Relaxed structures from a DFT study of gaseous SiHFBr2; name: dibromofluorosilane

They can include metastable forms and fragments. An ion may have rearranged or come apart. Learned potentials proposed many of the starting structures.

The neutral form of SiHFBr2 (2 Br, 1 F, 1 H and 1 Si atoms, singlet), relaxed in ωB97X-D3(BJ):
5
pbc="F F F"
Si 0.099 0.002 -0.111
H 1.501 0.346 -0.366
F -0.561 -0.507 -1.462
Br -1.002 1.758 0.574
Br -0.037 -1.6 1.365

The cation of SiHFBr2 (2 Br, 1 F, 1 H and 1 Si atoms, charge +1, doublet), relaxed in ωB97X-D3(BJ):
5
pbc="F F F"
Si 0.199 -0.01 -0.294
H 1.604 0.333 -0.476
F -0.539 -0.502 -1.573
Br -1.009 1.457 0.865
Br -0.256 -1.278 1.478

The anion of SiHFBr2 (2 Br, 1 F, 1 H and 1 Si atoms, charge -1, doublet), relaxed in ωB97X-D3(BJ):
5
pbc="F F F"
Si -0.072 0.025 0.201
H 1.333 0.336 -0.193
F -0.796 -0.488 -1.166
Br -0.879 2.335 0.069
Br 0.413 -2.208 1.088
